Relaxed structures: amorphous SiO2/HfO2 with an oxide layer of 75% Ho and 25% Y

Each slab has the added oxide between SiO2 below and HfO2 above. Learned potentials melted, quenched and relaxed it. DFT then relaxed only its middle, for up to 12 steps.

A slab (Hf24Ho6O108Si24Y2), relaxed in r2SCAN:
164
Lattice="10.5 0 0 0 10.5 0 0 0 29" pbc="T T F"
O 0.8 4.905 5.137
O 2.121 7.28 5.121
O 3.674 9.359 5.426
O 4.831 1.484 5.531
O 0.813 2.128 5.483
O 10.127 7.461 5.492
O 3.021 3.514 5.598
Si 0.868 6.426 5.705
O 6.137 9.443 5.762
Si 1.425 3.586 5.886
O 0.05 10.174 5.895
Si 4.831 10.38 6.005
Si 3.241 7.932 6.093
Si 4.372 2.923 6.287
O 5.405 4.219 6.271
O 4.287 6.705 6.278
Si 9.913 8.779 6.446
O 6.742 6.724 6.514
Si 0.687 0.964 6.632
O 8.355 8.876 6.676
Si 6.857 8.357 6.758
Si 5.452 5.758 6.884
O 1.055 6.288 7.324
O 2.126 0.716 7.375
O 1.073 3.748 7.461
O 2.691 8.242 7.611
O 4.603 10.493 7.597
O 4.023 2.496 7.83
O 10.264 1.556 7.856
O 0.096 8.623 7.908
Si 3.498 0.993 8.227
Si 1.317 7.613 8.214
O 6.269 8.581 8.244
O 5.309 5.519 8.491
Si 0.381 2.865 8.615
O 7.194 3.931 9.079
O 9.721 3.649 9.427
Si 6.507 5.311 9.516
O 7.514 6.61 9.531
O 8.173 1.537 9.688
Si 6.881 8.131 9.712
O 3.559 0.783 9.799
O 1.32 2.275 9.805
O 1.417 7.323 9.771
Si 8.274 3.14 9.979
O 8.018 9.291 10.107
Si 8.509 0.27 10.642
O 5.715 5.201 10.935
O 5.714 7.844 10.851
O 10.118 0.506 11.125
Si 0.853 1.662 11.223
O 3.363 6.574 11.332
Si 3.78 1.136 11.358
Si 1.755 7.051 11.364
O 8.018 3.62 11.507
Si 4.941 6.553 11.591
O 4.441 2.526 11.734
O 7.545 0.538 11.9
O 2.171 0.918 11.902
O 0.708 5.959 11.93
O 4.784 10.457 11.948
O 0.433 2.859 12.224
O 1.687 8.415 12.209
Ho 9.324 5.156 12.594
O 8.185 7.079 12.629
Si 6.205 0.192 12.703
Ho 5.943 3.711 12.821
O 5.265 6.104 13.107
Ho 0.857 9.897 13.427
O 6.604 9.296 13.533
Si 7.998 8.288 13.634
O 6.046 1.348 13.819
O 9.332 9.202 13.819
Si 0.783 2.873 13.881
O 7.563 4.587 14.127
O 2.214 3.481 14.259
O 0.498 1.38 14.384
O 10.187 4.008 14.377
Y 6.099 6.18 15.122
O 5.082 3.996 15.166
O 7.751 7.73 15.168
O 1.2 9.071 15.42
Ho 6.021 0.033 15.597
O 3.919 6.76 15.573
Y 2.804 4.859 15.717
Ho 8.639 3.85 15.887
Ho 9.548 8.805 16.066
O 1.24 6.477 16.312
O 8.023 10.351 16.254
O 4.63 1.672 16.423
O 7.058 2.345 16.42
Si 5.544 3.027 16.391
Hf 2.737 8.132 16.368
O 4.204 9.567 16.443
O 7.329 5.325 16.728
O 5.307 3.869 17.749
O 9.661 2.13 17.8
O 2.187 4.537 17.864
O 9.401 7.41 17.885
Hf 3.973 0.536 17.987
Hf 8.011 0.826 18.005
O 2.416 1.911 18.019
O 9.605 4.819 17.98
O 2.177 9.885 18.006
O 9.737 10.024 18.034
O 6.064 0.044 18.106
O 6.171 7.519 18.116
Hf 0.837 6.048 18.227
O 2.72 7.31 18.275
Hf 7.769 6.258 18.397
Hf 0.74 0.932 18.461
O 7.626 2.4 19.346
Hf 2.551 3.446 19.495
Hf 9.478 3.489 19.491
Hf 6.201 8.921 19.466
O 4.372 1.998 19.564
Hf 5.797 3.379 19.606
Hf 2.325 8.681 19.627
Hf 9.513 8.677 19.607
O 0.66 7.494 19.766
O 4.22 9.625 19.813
O 0.685 2.305 19.881
O 7.697 4.864 19.931
O 7.886 10.165 19.874
O 0.782 4.799 20.013
O 7.829 7.652 19.993
O 4.199 4.645 20.083
O 0.747 10.079 20.085
O 2.498 3.644 21.673
O 5.996 3.646 21.675
O 9.497 3.641 21.677
O 2.498 8.892 21.689
O 5.996 8.894 21.689
O 9.497 8.89 21.687
O 2.498 0.918 21.876
O 6.001 0.919 21.878
O 9.498 0.913 21.881
O 2.497 6.171 21.874
O 6.003 6.17 21.878
O 9.5 6.168 21.874
Hf 0.748 5.056 22.159
Hf 4.249 5.059 22.159
Hf 7.75 5.056 22.162
Hf 0.749 10.304 22.172
Hf 4.248 10.306 22.172
Hf 7.747 10.304 22.174
Hf 2.499 2.395 23.258
Hf 5.999 2.394 23.259
Hf 9.499 2.39 23.261
Hf 2.499 7.637 23.268
Hf 6 7.639 23.27
Hf 9.5 7.637 23.268
O 0.751 3.685 23.63
O 4.245 3.686 23.63
O 7.744 3.683 23.631
O 0.749 8.932 23.644
O 4.247 8.932 23.644
O 7.744 8.93 23.645
O 0.749 1.246 23.691
O 4.249 1.247 23.689
O 7.749 1.245 23.694
O 0.748 6.49 23.69
O 4.248 6.492 23.688
O 7.754 6.49 23.692

A slab (Hf24Ho6O108Si24Y2), relaxed in r2SCAN:
164
Lattice="10.5 0 0 0 10.5 0 0 0 29" pbc="T T F"
O 8.537 1.519 5.17
O 7.627 9.33 5.206
O 7.318 6.586 5.272
O 8.149 4.062 5.445
O 9.685 7.836 5.402
O 0.241 3.421 5.513
O 1.026 5.926 5.676
Si 9.214 2.897 5.829
O 5.529 4.662 5.817
Si 8.112 7.9 5.836
Si 7.677 0.293 5.901
Si 7.079 5.138 6.007
O 2.837 4.144 6.064
O 6.146 0.677 6.334
Si 1.261 4.443 6.314
Si 0.442 7.311 6.255
O 1.574 8.473 6.521
Si 4.309 4.074 6.743
O 4.557 2.524 7.055
O 8.451 0.153 7.319
O 9.367 2.627 7.427
O 7.882 7.853 7.457
O 7.405 5.312 7.598
Si 5.653 1.527 7.654
O 10.353 6.924 7.706
O 3.285 7.091 7.819
O 0.984 4.418 7.934
Si 2.449 8.462 7.904
Si 8.473 1.536 8.187
O 4.376 4.827 8.177
O 7.002 2.208 8.257
O 3.362 9.729 8.252
Si 7.291 6.694 8.447
O 5.745 7.101 8.595
Si 4.351 6.326 8.753
O 5.172 0.684 8.972
Si 10.435 7.727 9.143
O 1.475 8.252 9.216
O 1.27 1.975 9.263
Si 1.267 3.632 9.334
O 9.432 8.975 9.341
O 9.086 1.199 9.605
Si 4.102 10.169 9.623
O 7.959 6.544 9.89
O 2.614 4.18 10.005
O 0.115 4.1 10.338
O 3.985 6.604 10.322
Si 9.336 10.271 10.302
O 2.965 0.447 10.549
O 10.349 6.837 10.534
O 4.566 8.96 10.55
Si 1.457 1.127 10.626
O 0.334 10.466 10.9
Ho 1.99 5.885 11.059
O 8.018 10.143 11.217
Si 8.854 6.409 11.254
Si 4.382 7.744 11.77
O 1.557 1.938 12.016
O 8.82 5.058 12.049
O 5.544 0.746 12.072
Si 7.056 0.362 12.306
O 5.937 7.539 12.252
O 8.51 7.634 12.295
Ho 10.442 3.636 12.377
O 3.504 6.562 12.608
Ho 3.528 0.912 12.747
O 7.824 1.751 12.738
O 1.283 5.13 12.892
O 3.778 8.984 12.881
Si 7.183 8.007 13.154
O 7.111 9.664 13.492
Si 7.768 2.558 14.146
O 3.716 2.568 14.187
O 9.332 2.97 14.242
O 6.841 3.88 14.445
Ho 2.675 5.565 14.438
Si 3.253 8.877 14.468
O 2.541 10.376 14.478
O 7.175 7.439 14.675
O 2.356 7.631 14.909
O 7.026 1.567 15.205
O 1.269 3.593 15.183
Hf 5.214 2.903 15.438
O 4.565 8.853 15.473
Si 10.25 3.29 15.626
Ho 2.224 1.555 15.814
O 4.548 4.774 15.811
Y 6.418 10.014 15.82
Ho 7.061 5.737 15.88
O 4.549 1.153 16.139
O 10.298 1.694 16.117
O 9.396 4.594 16.127
O 7.964 9.59 17.402
O 3.04 2.926 17.638
O 2.946 6.341 17.645
O 5.643 6.373 17.598
O 8.195 6.517 17.636
O 2.725 10.421 17.582
O 5.613 3.068 17.652
Y 4.082 8.242 17.68
O 8.328 3.054 17.866
O 0.198 6.595 17.902
O 0.03 10.014 17.919
O 5.467 10.059 17.881
O 0.336 3.185 17.954
Hf 4.206 4.791 17.993
Hf 9.604 1.41 18.085
Hf 4.243 1.248 18.207
Hf 9.508 4.837 18.219
Hf 9.46 8.255 18.183
O 8.011 1.106 19.346
Hf 6.911 3.013 19.3
Hf 1.667 6.543 19.306
Hf 6.813 6.529 19.315
O 2.683 8.347 19.337
Hf 6.88 9.903 19.308
Hf 1.584 10.06 19.302
Hf 1.73 3.059 19.4
O 2.824 4.751 19.546
O 8.006 4.827 19.597
O 8.075 8.228 19.62
O 2.8 1.296 19.685
O 5.482 4.776 19.692
O 5.519 8.193 19.707
O 0.26 1.345 19.759
O 5.548 1.35 19.78
O 0.298 4.838 19.838
O 0.231 8.301 19.815
O 6.663 3.037 21.437
O 6.661 6.541 21.44
O 6.66 10.047 21.436
O 1.415 3.032 21.458
O 1.414 6.536 21.461
O 1.415 10.039 21.459
O 4.134 3.039 21.641
O 9.388 3.033 21.645
O 4.131 6.54 21.637
O 9.388 6.537 21.648
O 4.131 10.04 21.639
O 9.388 10.036 21.643
Hf 0.006 1.285 21.94
Hf 5.251 1.29 21.92
Hf 0.003 4.785 21.942
Hf 5.249 4.79 21.921
Hf 0.004 8.288 21.942
Hf 5.248 8.291 21.919
Hf 2.67 3.036 23.04
Hf 7.911 3.035 23.026
Hf 2.67 6.538 23.04
Hf 7.911 6.538 23.027
Hf 2.67 10.038 23.041
Hf 7.911 10.039 23.024
O 1.375 1.289 23.417
O 6.619 1.294 23.396
O 1.373 4.787 23.417
O 6.618 4.792 23.394
O 1.374 8.289 23.417
O 6.619 8.297 23.39
O 3.819 1.287 23.457
O 9.061 1.284 23.459
O 3.817 4.789 23.455
O 9.057 4.785 23.458
O 3.818 8.288 23.456
O 9.058 8.288 23.46

A slab (Hf24Ho6O108Si24Y2), relaxed in r2SCAN:
164
Lattice="10.5 0 0 0 10.5 0 0 0 29" pbc="T T F"
O 0.289 7.352 5.171
O 8.168 8.371 5.169
O 7.539 0.433 5.329
O 5.524 9.154 5.301
O 8.546 5.795 5.379
O 2.95 8.216 5.376
O 7.878 3.098 5.705
Si 9.219 7.242 5.704
Si 7.068 9.426 5.771
O 3.415 0.221 6.031
Si 4.06 9.236 6.03
O 9.895 1.526 6.098
O 10.325 4.081 6.076
Si 1.636 7.568 6.097
Si 8.265 1.59 6.206
O 1.94 2.366 6.224
Si 8.732 4.411 6.197
Si 0.412 2.685 6.641
O 2.099 6.208 6.87
Si 2.875 1.327 7.075
O 9.375 7.399 7.321
O 1.203 8.597 7.287
O 7.112 9.356 7.403
O 4.313 8.902 7.581
O 4.19 2.051 7.721
O 8.316 4.594 7.741
O 7.849 1.303 7.785
O 9.588 9.929 8.035
Si 10.303 8.498 8.084
O 1.874 0.763 8.265
O 0.317 2.795 8.27
O 5.764 4.244 8.27
O 3.12 4.274 8.295
Si 2.657 5.803 8.345
Si 8.041 10.284 8.37
Si 4.426 3.384 8.624
O 3.954 6.67 8.8
Si 7.311 4.236 8.968
Si 4.002 8.278 9.034
Si 0.928 1.699 9.277
O 1.571 6.082 9.534
O 10.46 8.113 9.647
O 2.523 8.58 9.682
O 7.822 2.881 9.768
O 7.76 0.086 9.921
O 10.082 1.225 10.05
O 7.434 5.412 10.082
O 5.015 8.877 10.124
O 4.434 2.951 10.195
Si 1.374 7.564 10.178
Si 8.495 1.509 10.369
O 1.906 2.285 10.41
O 3.725 0.522 11.037
Si 3.367 2.087 11.087
Si 4.608 9.724 11.48
Si 7.822 5.484 11.668
O 1.4 7.487 11.809
O 8.387 1.562 11.971
O 9.397 5.248 12.034
O 7.324 6.907 12.287
O 5.875 10.195 12.271
O 3.686 8.719 12.395
O 7.114 4.25 12.472
O 3.313 2.698 12.594
Si 2.196 8.493 12.933
O 0.715 3.484 12.95
O 1.447 9.898 13.032
Ho 9.046 3.243 13.188
Y 0.764 5.707 13.247
Ho 7.416 0.279 13.48
Si 2.135 3.127 13.695
O 5.144 6.475 13.749
Si 6.653 7.006 13.775
O 2.033 7.51 14.237
Y 5.975 3.998 14.348
O 2.538 4.597 14.268
O 7.058 8.532 14.324
O 9.579 9.207 14.25
Hf 0.606 0.278 14.582
O 9.482 1.488 14.562
O 6.723 1.893 14.59
O 1.86 1.872 14.678
O 7.334 6.024 14.858
O 8.113 3.769 15.136
O 10.192 5.869 15.071
Si 8.378 8.858 15.261
Ho 3.801 6.511 15.478
O 8.025 10.272 16.014
O 4.872 4.655 16.098
O 1.124 9.685 16.117
Hf 8.263 2.036 16.229
Ho 0.597 7.464 16.296
Hf 8.592 5.334 16.36
O 8.709 7.859 16.47
O 4.485 8.308 16.471
O 9.562 3.439 17.076
O 2.253 6.252 17.114
O 6.614 2.46 17.447
O 6.939 5.436 17.718
O 10.059 5.953 17.687
O 9.814 0.707 17.754
Ho 1.153 4.335 17.791
O 3.122 0.656 17.862
Hf 5.302 4.01 17.955
O 3.259 3.624 18.121
Hf 4.6 9.44 18.065
Hf 8.48 9.565 18.094
Hf 1.4 10.043 18.14
O 6.553 10.241 18.11
O 10.487 8.532 18.393
O 2.7 8.678 18.651
Ho 3.176 6.673 19.227
O 5.17 7.882 19.162
O 8.127 7.944 19.205
O 1.141 2.809 19.315
Hf 6.578 1.397 19.407
Hf 3.138 1.945 19.418
Hf 6.665 6.556 19.415
Hf 9.888 1.813 19.52
Hf 9.915 6.806 19.484
O 5.048 2.697 19.555
O 8.17 2.659 19.615
O 4.971 5.336 19.653
O 1.214 5.696 19.765
O 8.434 0.119 19.877
O 4.744 0.239 19.91
O 1.23 0.359 19.92
O 8.417 5.546 19.976
O 3.079 1.405 21.541
O 6.576 1.402 21.54
O 10.079 1.4 21.54
O 3.072 6.653 21.536
O 6.578 6.651 21.538
O 10.081 6.65 21.538
O 3.077 4.127 21.731
O 6.579 4.125 21.731
O 10.078 4.122 21.727
O 3.079 9.379 21.732
O 6.578 9.375 21.73
O 10.078 9.375 21.729
Hf 1.327 5.245 22.02
Hf 4.828 5.243 22.019
Hf 8.33 5.242 22.02
Hf 1.329 10.495 22.023
Hf 4.829 10.496 22.024
Hf 8.329 10.493 22.022
Hf 3.077 2.659 23.124
Hf 6.578 2.658 23.123
Hf 10.078 2.658 23.122
Hf 3.076 7.907 23.12
Hf 6.577 7.908 23.119
Hf 10.078 7.907 23.121
O 1.328 1.367 23.495
O 4.829 1.368 23.496
O 8.328 1.366 23.492
O 1.326 3.809 23.549
O 4.827 3.809 23.549
O 8.329 3.808 23.55
O 1.327 6.616 23.494
O 4.824 6.618 23.487
O 8.33 6.616 23.49
O 1.327 9.058 23.55
O 4.828 9.058 23.549
O 8.327 9.057 23.549

A slab (Hf24Ho6O108Si24Y2), relaxed in r2SCAN:
164
Lattice="10.5 0 0 0 10.5 0 0 0 29" pbc="T T F"
O 8.62 4.161 5.174
O 0.747 5.16 5.332
O 5.714 4.137 5.366
O 2.702 7.331 5.459
O 5.277 7.773 5.646
O 3.892 2.138 5.794
Si 7.195 4.681 5.844
O 7.341 6.293 5.783
Si 10.064 4.243 5.993
Si 2.022 5.938 6.049
O 3.81 9.864 5.971
O 3.202 4.806 6.082
Si 4.367 3.67 6.217
Si 3.845 8.242 6.214
O 0.061 2.708 6.343
O 7.486 8.92 6.432
Si 6.628 7.547 6.5
O 9.301 0.423 6.612
Si 3.911 0.792 6.752
O 9.757 8.275 7.345
Si 8.727 9.537 7.263
O 7.202 4.192 7.382
O 9.688 4.899 7.445
O 1.394 6.51 7.431
Si 9.943 1.676 7.467
O 5.21 1.019 7.748
O 2.667 0.768 7.762
O 4.679 3.568 7.806
O 3.847 7.892 7.818
O 6.277 7.185 8.066
Si 0.535 7.675 8.152
Si 8.517 4.153 8.302
O 8.979 2.593 8.418
O 1.433 8.998 8.396
O 0.371 0.977 8.598
Si 5.148 2.332 8.734
O 8.257 10.079 8.714
Si 1.675 0.043 8.799
Si 4.896 7.31 8.924
O 6.518 2.465 9.644
O 0.191 6.965 9.572
O 8.337 4.915 9.702
O 4.488 5.968 9.705
O 3.967 2.202 9.869
O 4.868 8.582 9.929
O 2.239 0.28 10.307
Si 8.273 9.704 10.28
O 9.828 9.353 10.637
O 7.225 8.543 10.745
O 8.001 0.614 11.001
Si 2.938 1.617 10.982
Si 7.305 2.06 11.027
Si 0.736 6.436 10.974
O 2.314 6.115 11.106
Si 8.628 4.727 11.298
Si 3.961 5.955 11.261
Si 5.682 8.502 11.326
O 8.552 3.061 11.45
O 10.238 5.234 11.521
O 1.83 2.603 11.633
O 4.911 7.166 11.971
O 0.563 7.581 12.15
O 4.283 4.711 12.174
Si 10.216 8.993 12.177
O 5.502 9.8 12.231
O 3.809 1.23 12.324
O 6.287 1.929 12.272
O 7.621 5.396 12.298
O 8.776 8.708 12.798
Si 5.278 0.782 12.861
O 0.491 10.131 12.984
Y 0.219 1.957 13.069
Ho 3.045 3.474 13.701
Ho 5.957 5.467 13.805
O 6.604 7.675 13.981
Y 0.491 5.945 14.079
O 0.02 3.786 14.207
Si 8.125 8.142 14.157
O 1.85 1.618 14.316
O 5.45 0.661 14.44
O 4.96 3.523 14.438
O 2.576 5.458 14.514
O 9.147 7.097 14.785
Ho 1.76 9.949 14.873
O 7.968 9.437 15.12
O 1.088 7.782 15.22
O 3.586 8.822 15.179
O 7.27 4.582 15.324
O 8.664 2.007 15.415
Ho 5.643 9.1 15.533
Ho 6.346 2.543 15.649
O 5.298 6.414 16.021
Ho 3.084 6.915 16.093
Hf 9.926 3.641 16.22
O 0.147 10.448 16.239
O 0.114 5.537 16.276
Hf 8.656 0.299 16.422
Hf 10.122 7.42 16.716
O 6.605 0.437 16.834
Hf 6.739 5.41 17.079
O 0.939 3.097 17.301
O 8.209 6.786 17.26
O 5.612 3.677 17.444
O 8.419 3.878 17.601
O 1.324 8.546 17.659
O 5.101 8.772 17.69
O 8.98 9.057 17.766
O 9.274 1.183 18.247
Hf 0.328 10.292 18.348
O 3.178 6.611 18.505
Hf 5.802 0.027 18.613
O 4.329 1.277 18.59
O 10.245 6.785 18.841
O 6.505 6.515 19.019
O 1.621 0.991 19.082
Hf 1.549 2.893 19.197
Hf 8.297 7.658 19.152
Hf 8.454 2.79 19.309
Hf 5.145 2.946 19.274
Hf 4.801 7.591 19.277
O 6.817 1.525 19.397
Hf 1.562 7.58 19.4
O 3.308 3.77 19.742
O 10.288 3.62 19.838
O 6.75 9.044 19.785
O 6.86 3.962 19.873
O 3.264 8.836 19.88
O 10.484 9.109 19.902
O 1.55 2.575 21.459
O 5.049 2.58 21.456
O 8.557 2.575 21.459
O 1.553 7.824 21.467
O 5.052 7.829 21.464
O 8.561 7.824 21.468
O 1.552 5.103 21.66
O 5.053 5.107 21.652
O 8.554 5.103 21.656
O 1.549 10.352 21.662
O 5.051 10.354 21.656
O 8.553 10.351 21.661
Hf 3.303 3.992 21.94
Hf 6.802 3.993 21.94
Hf 10.303 3.99 21.945
Hf 3.299 9.241 21.949
Hf 6.801 9.241 21.948
Hf 10.303 9.238 21.953
Hf 1.55 1.33 23.047
Hf 5.05 1.33 23.041
Hf 8.551 1.327 23.045
Hf 5.054 6.576 23.046
Hf 8.556 6.574 23.05
Hf 1.553 6.575 23.051
O 3.3 2.625 23.415
O 6.799 2.624 23.411
O 10.3 2.623 23.42
O 3.301 7.872 23.423
O 6.804 7.872 23.42
O 10.306 7.871 23.429
O 3.301 0.184 23.471
O 6.799 0.184 23.469
O 10.299 0.182 23.475
O 3.306 5.43 23.468
O 6.803 5.43 23.467
O 10.302 5.428 23.472

A slab (Hf24Ho6O108Si24Y2), relaxed in r2SCAN:
164
Lattice="10.5 0 0 0 10.5 0 0 0 29" pbc="T T F"
O 6.755 5.609 5.197
O 3.919 6.022 5.187
O 9.316 6.219 5.205
O 10.026 8.776 5.204
O 8.464 3.611 5.372
O 1.366 6.71 5.37
O 8.96 0.891 5.586
Si 8.218 5.173 5.771
Si 10.4 7.28 5.771
O 2.693 2.35 5.884
O 5.055 3.831 5.938
Si 5.292 5.45 5.871
O 0.951 0.298 6.051
Si 9.948 10.167 6.054
Si 2.692 6.386 6.222
Si 8.991 2.382 6.291
O 4.995 1.237 6.579
Si 1.38 1.749 6.65
Si 4.161 2.634 6.556
O 0.071 2.704 6.563
O 3.12 7.67 7.116
O 5.401 6.365 7.238
O 5.299 9.043 7.19
O 2.547 5.173 7.315
O 8.339 5.241 7.39
O 10.437 7.407 7.402
O 8.08 2.36 7.644
O 9.418 9.768 7.552
Si 5.199 0.071 7.705
Si 4.609 7.704 7.773
O 3.86 3.095 8.078
O 1.715 1.569 8.213
O 6.625 0.3 8.412
Si 9.597 8.398 8.402
Si 3.162 4.442 8.642
O 3.906 0.121 8.683
O 8.208 7.57 8.671
Si 8.342 5.941 8.83
Si 7.444 1.59 8.918
Si 2.6 0.764 9.353
O 4.955 7.557 9.368
O 4.383 5.089 9.494
O 6.947 5.531 9.507
O 9.617 5.414 9.63
O 8.711 1.283 9.9
O 6.409 2.379 9.927
O 2.048 4.567 9.878
Si 5.514 6.125 9.945
O 10.194 8.649 9.866
O 1.843 9.98 9.999
O 1.826 7.254 10.109
O 2.913 1.834 10.48
Si 1.142 8.664 10.626
Si 1.943 5.87 10.941
Si 9.628 5.079 11.204
O 9.59 3.449 11.344
Si 6.057 1.781 11.431
Si 8.989 1.905 11.361
O 5.592 0.283 11.586
O 5.713 6.096 11.566
O 0.571 5.486 11.775
Ho 1.511 2.408 11.882
O 8.473 5.92 11.914
O 10.158 1.126 12.081
O 3.032 6.052 12.095
O 7.594 1.99 12.208
O 1.075 8.635 12.237
O 5.094 2.649 12.387
Si 7.019 6.129 12.624
O 2.118 0.809 13.054
Ho 4.432 4.607 13.072
Ho 4.215 0.452 13.291
O 2.338 3.734 13.39
O 6.739 4.769 13.427
O 6.876 7.427 13.48
Y 0.359 10.236 13.757
Y 2.549 7.487 14.068
Ho 7.468 3.005 14.31
O 4.309 9.045 14.361
O 4.447 6.182 14.549
O 6.142 1.276 14.844
O 9.732 3.385 14.764
Hf 1.251 4.048 14.971
O 1.622 9.196 15.038
O 9.325 0.748 15.193
O 1.115 6.035 15.21
Hf 5.931 8.024 15.191
O 5.168 3.596 15.266
O 3.679 1.215 15.392
O 7.578 8.91 15.509
Si 4.987 2.048 15.775
O 1.028 2.2 15.847
Si 9.782 2.114 15.968
O 8.075 2.569 16.409
O 2.723 4.071 16.381
Hf 4.384 5.457 16.447
O 3.081 7.347 16.379
Ho 3.167 9.755 16.42
Ho 7.334 0.212 16.462
O 5.811 6.874 16.889
O 5.337 9.37 16.975
Hf 1.486 6.404 17.216
O 5.446 1.783 17.34
O 10.161 1.823 17.61
O 0.593 4.536 17.698
O 0.427 7.963 17.679
O 5.513 4.414 17.78
Hf 1.683 2.679 17.879
O 2.799 0.776 18.093
O 8.232 4.85 18.129
Hf 7.137 3.156 18.219
O 3.178 5.781 18.308
O 7.733 0.902 18.497
Hf 5.953 8.151 18.621
O 7.88 8.364 18.677
O 3.211 3.045 19.15
Hf 4.429 1.233 19.215
Hf 9.743 4.536 19.291
Hf 9.754 8.178 19.252
Hf 9.416 1.241 19.399
Hf 4.413 4.719 19.41
O 0.492 2.815 19.729
O 5.357 9.93 19.655
O 5.666 2.871 19.806
O 8.428 2.989 19.767
O 0.051 6.376 19.794
O 5.551 6.479 19.77
O 10.457 9.966 19.75
O 4.33 1.169 21.457
O 9.581 1.174 21.454
O 4.334 4.67 21.457
O 9.584 4.675 21.456
O 4.336 8.175 21.46
O 9.588 8.167 21.457
O 1.605 1.169 21.65
O 6.855 1.17 21.654
O 1.609 4.67 21.652
O 6.859 4.671 21.651
O 1.614 8.169 21.651
O 6.861 8.168 21.653
Hf 0.491 2.92 21.938
Hf 5.741 2.921 21.941
Hf 0.493 6.42 21.941
Hf 5.745 6.419 21.941
Hf 0.494 9.918 21.937
Hf 5.742 9.918 21.942
Hf 3.077 1.168 23.039
Hf 8.326 1.17 23.039
Hf 3.077 4.667 23.041
Hf 8.329 4.67 23.04
Hf 3.08 8.168 23.042
Hf 8.331 8.169 23.041
O 4.368 2.919 23.409
O 9.618 2.922 23.407
O 4.371 6.417 23.41
O 9.622 6.419 23.413
O 4.371 9.92 23.415
O 9.62 9.922 23.405
O 1.928 2.917 23.467
O 7.178 2.921 23.468
O 1.93 6.42 23.471
O 7.181 6.419 23.47
O 1.929 9.918 23.466
O 7.18 9.918 23.467

A slab (Hf24Ho6O108Si24Y2), relaxed in r2SCAN:
164
Lattice="10.5 0 0 0 10.5 0 0 0 29" pbc="T T F"
O 10.116 6.56 5.238
O 10.09 9.16 5.169
O 9.346 1.275 5.253
O 9.196 4.045 5.384
O 2.081 8.043 5.478
Si 0.441 7.893 5.75
O 7.469 5.895 5.919
Si 9.2 10.285 5.945
Si 9.087 5.543 6.03
O 7.614 9.796 6.041
O 4.703 9.292 6.069
O 5.853 1.203 6.235
Si 9.341 2.633 6.174
O 4.55 5.86 6.225
Si 3.198 8.731 6.55
Si 6.062 10.117 6.58
O 5.995 3.833 6.696
Si 6.083 5.442 6.692
O 0.166 2.857 7.076
O 2.293 9.936 7.145
Si 6.465 2.39 7.178
O 8.076 2.392 7.153
O 10.027 10.475 7.35
Si 3.392 6.002 7.427
O 0.282 7.858 7.392
O 1.754 5.787 7.493
O 9.614 5.577 7.606
O 3.493 7.612 7.703
Si 1.002 10.329 8.044
O 6.267 6.156 8.135
Si 0.398 6.431 8.202
O 6.15 9.936 8.197
O 3.85 4.76 8.396
O 1.461 1.271 8.626
Si 0.568 2.601 8.618
O 6.029 2.026 8.696
O 1.592 3.754 9.12
Si 5.721 0.536 9.394
O 0.766 9.437 9.362
O 9.815 2.668 9.585
Si 3.078 3.972 9.557
Si 6.731 6.122 9.702
O 0.325 6.554 9.768
O 4.214 0.61 9.917
O 8.135 6.925 9.956
O 6.956 4.641 10.318
O 5.466 6.867 10.41
O 6.67 0.124 10.678
Si 9.564 6.962 10.733
Si 0.163 9.744 10.824
O 9.67 0.49 10.938
O 3.495 3.564 10.977
Si 9.725 2.109 11.122
O 9.802 8.456 11.277
O 3.434 8.181 11.57
O 8.351 2.741 11.672
Si 7.135 3.812 11.742
O 1.515 9.998 11.723
Ho 3.296 1.2 11.779
Si 4.872 7.49 11.774
O 9.7 5.87 11.895
O 0.544 2.436 11.971
O 5.782 3.186 12.23
Si 6.333 10.265 12.241
O 5.95 8.605 12.348
Si 2.353 8.838 12.647
O 5.071 0.577 12.773
O 7.537 4.922 12.91
O 4.894 6.405 12.97
O 1.321 7.761 13.145
Si 8.919 5.662 13.293
O 7.557 10.276 13.292
Ho 4.362 4.212 13.42
O 3.074 2.437 13.648
O 3.05 9.847 13.665
O 8.518 7.081 13.964
Ho 0.852 2.701 14.103
O 9.869 4.854 14.328
Ho 6.407 7.485 14.344
O 9.371 1.515 14.773
Ho 0.054 8.115 14.822
Hf 7.729 0.312 15.214
Y 3.863 0.803 15.165
O 3.14 5.059 15.192
O 5.61 4.437 15.31
O 6.118 1.444 15.436
O 1.638 1.163 15.599
O 6.493 9.102 15.74
Si 4.466 5.383 16.03
O 9.465 9.672 15.986
O 0.341 3.265 16.125
O 5.129 6.899 16.096
O 1.76 8.228 16.06
Hf 9.751 4.93 16.416
Hf 10.355 1.168 16.536
O 9.692 6.981 16.493
Y 6.203 2.889 17.028
O 4.059 2.038 17.208
O 8.184 1.179 17.328
O 8.029 4.537 17.395
O 4.176 9.904 17.351
O 4.288 4.752 17.549
O 0.831 5.144 17.618
Hf 5.738 8.438 17.623
Ho 2.222 3.358 17.698
O 0.741 10.111 17.745
Hf 2.427 8.736 17.762
Hf 9.661 8.544 17.893
O 7.689 9.076 18.056
O 0.29 2.15 18.312
O 3.876 7.508 18.464
O 6.27 6.791 18.693
O 0.971 7.777 18.793
Hf 4.276 0.818 18.988
O 6.097 1.73 18.969
Hf 7.598 0.316 19.118
O 9.155 6.963 19.119
Hf 7.769 5.492 19.226
Hf 4.425 5.784 19.29
Hf 0.988 0.722 19.428
O 2.637 1.962 19.39
Hf 0.54 5.934 19.376
O 5.818 9.765 19.561
O 2.503 4.911 19.665
O 2.614 9.913 19.667
O 9.527 10.077 19.686
O 6.01 4.528 19.786
O 9.532 4.556 19.823
O 0.754 0.546 21.405
O 4.266 0.541 21.41
O 7.765 0.546 21.407
O 0.749 5.794 21.402
O 4.265 5.791 21.404
O 7.753 5.796 21.405
O 0.754 3.27 21.596
O 4.257 3.265 21.594
O 7.755 3.269 21.598
O 0.76 8.521 21.592
O 4.262 8.518 21.597
O 7.761 8.519 21.602
Hf 2.506 4.384 21.883
Hf 6.006 4.388 21.888
Hf 9.504 4.389 21.886
Hf 2.511 9.637 21.889
Hf 6.013 9.636 21.891
Hf 9.51 9.641 21.889
Hf 0.755 1.804 22.987
Hf 4.258 1.803 22.989
Hf 7.758 1.803 22.988
Hf 0.757 7.054 22.982
Hf 4.26 7.05 22.986
Hf 7.759 7.051 22.99
O 2.507 5.761 23.348
O 2.508 0.512 23.356
O 6.014 0.513 23.36
O 9.511 0.512 23.363
O 2.506 2.953 23.414
O 6.003 2.954 23.417
O 9.505 2.955 23.416
O 6.008 5.761 23.362
O 9.504 5.762 23.358
O 2.508 8.201 23.414
O 6.008 8.203 23.419
O 9.513 8.204 23.416
